Relaxed structures: Pnma NiSi(011) on Cmc21 MoP2(010)

1 cell of NiSi(011) on 2 of MoP2(010), with [100] along [001]; the film is strained by −2.3% and −2.7% in the plane and +2.4% along its normal. The learned potential PET-MAD placed the film on the substrate, for up to three pairs of terminations. DFT then relaxed up to 6 Å on each side of the interface, with the rest of the substrate held and the rest of the film rigid, and the same atoms of each slab alone.

The interface (12 Mo, 20 Ni, 24 P and 20 Si atoms), relaxed in r2SCAN+rVV10:
76
Lattice="0 4.9901 0 -6.3114 0 0 0 0 44.8" pbc="T T F"
P -4.74 3.589 7.28
P -1.584 3.589 7.28
Mo -3.158 4.972 8.632
Mo -0.003 4.972 8.632
P -4.737 1.905 8.681
P -1.581 1.905 8.681
P -4.737 4.399 10.364
P -1.581 4.399 10.364
Mo -3.16 2.489 10.596
Mo -0.005 2.489 10.596
P -4.74 1.008 11.801
P -1.584 1.008 11.801
P -3.156 3.476 12.893
P 0 3.476 12.893
Mo -4.734 0 14.091
Mo -1.578 0 14.091
P -3.156 1.903 14.362
P 0 1.903 14.362
P -3.156 4.398 15.91
P 0 4.398 15.91
Mo -4.734 2.495 16.181
Mo -1.578 2.495 16.181
P -3.156 0.981 17.379
P 0 0.981 17.379
P -4.726 3.476 18.477
P -1.579 3.477 18.477
Mo -6.308 4.985 19.664
Mo -3.148 4.982 19.701
P -4.718 1.893 19.943
P -1.593 1.898 19.947
P -4.749 4.396 21.492
P -1.545 4.401 21.506
Mo -6.308 2.496 21.697
Mo -3.139 2.51 21.81
P -4.769 1.014 22.939
P -1.554 1.011 22.992
Si -3.278 4.045 23.956
Si -6.309 3.394 24.067
Ni -5.047 0.104 24.913
Ni -1.996 2.47 24.859
Ni -1.395 0.003 25.024
Ni -4.526 2.616 25.337
Si -0.121 1.631 25.994
Si -3.234 0.913 26.084
Si -1.824 3.477 26.893
Si -4.933 4.176 26.993
Ni -0.553 0.109 27.773
Ni -3.665 2.5 27.813
Ni -6.285 2.6 28.091
Ni -3.111 0.007 28.191
Si -5.025 0.947 28.97
Si -1.849 1.681 28.981
Si -3.569 3.443 29.892
Si -0.411 4.159 29.891
Ni -2.296 0.106 30.721
Ni -5.456 2.502 30.724
Ni -4.881 0.011 31.075
Ni -1.722 2.607 31.072
Si -0.455 0.951 31.905
Si -3.608 1.665 31.903
Si -5.317 3.443 32.803
Si -2.165 4.163 32.802
Ni -4.052 0.108 33.633
Ni -0.897 2.508 33.631
Ni -3.488 2.616 33.971
Ni -0.334 4.986 33.972
Si -2.214 0.964 34.813
Si -5.372 1.651 34.808
Si -0.728 3.445 35.769
Si -3.884 4.159 35.768
Ni -5.785 0.143 36.543
Ni -2.63 2.475 36.545
Ni -2.008 0.024 36.845
Ni -5.161 2.591 36.837
Si -3.927 0.879 37.602
Si -0.77 1.74 37.598

The strained slab of Pnma NiSi(011) alone (20 Ni and 20 Si atoms), relaxed in r2SCAN+rVV10:
40
Lattice="0 4.9901 0 -6.3114 0 0 0 0 26.88" pbc="T T F"
Si -0.205 3.323 6.682
Si -3.361 4.196 6.682
Ni -5.28 0.042 7.503
Ni -2.125 2.487 7.502
Ni -4.649 2.586 7.756
Ni -1.493 4.934 7.755
Si -3.393 0.901 8.543
Si -0.237 1.629 8.543
Si -1.847 3.432 9.506
Si -5.003 4.088 9.507
Ni -0.57 0.074 10.342
Ni -3.725 2.456 10.342
Ni -0.012 2.558 10.693
Ni -3.168 4.961 10.693
Si -5.06 0.903 11.514
Si -1.904 1.627 11.514
Si -3.594 3.402 12.433
Si -0.436 4.118 12.432
Ni -2.321 0.065 13.262
Ni -5.481 2.462 13.265
Ni -1.747 2.566 13.613
Ni -4.906 4.96 13.617
Si -0.48 0.91 14.446
Si -3.633 1.624 14.444
Si -5.342 3.402 15.344
Si -2.19 4.122 15.343
Ni -4.077 0.067 16.174
Ni -0.922 2.467 16.173
Ni -3.513 2.575 16.513
Ni -0.359 4.945 16.513
Si -5.396 1.61 17.35
Si -2.239 0.923 17.354
Si -0.753 3.405 18.311
Si -3.909 4.119 18.309
Ni -5.81 0.102 19.084
Ni -2.655 2.434 19.087
Ni -5.186 2.55 19.379
Ni -2.033 4.973 19.386
Si -3.952 0.839 20.143
Si -0.795 1.7 20.14
